Relaxed crystal structures

Ca2GaSbN4 (P21), relaxed in r2SCAN:
{"group": "P2_1", "cell": {"a": 6.623, "b": 5.421, "c": 6.592, "beta": 104.49}, "sites": [["Ca", "2a", 0.1463, 0, 0.9113], ["Ca", "2a", 0.1363, 0.0008, 0.4095], ["Ga", "2a", 0.3457, 0.469, 0.7111], ["Sb", "2a", 0.6493, 0.9676, 0.7858], ["N", "2a", 0.3734, 0.1155, 0.7165], ["N", "2a", 0.6171, 0.6049, 0.7767], ["N", "2a", 0.1654, 0.5369, -0.0825], ["N", "2a", 0.1628, 0.5367, 0.4151]]}

Ca2InSbN4 (Pmn21), relaxed in r2SCAN:
{"group": "Pmn2_1", "cell": {"a": 7.09, "b": 6.666, "c": 5.614}, "sites": [["Ca", "4b", 0.2475, 0.1705, 0], ["In", "2a", 0, 0.3487, 0.4873], ["Sb", "2a", 0, 0.6582, 0.9814], ["N", "2a", 0, 0.379, 0.1029], ["N", "2a", 0, 0.6445, 0.6284], ["N", "4b", 0.2658, 0.1834, 0.5694]]}
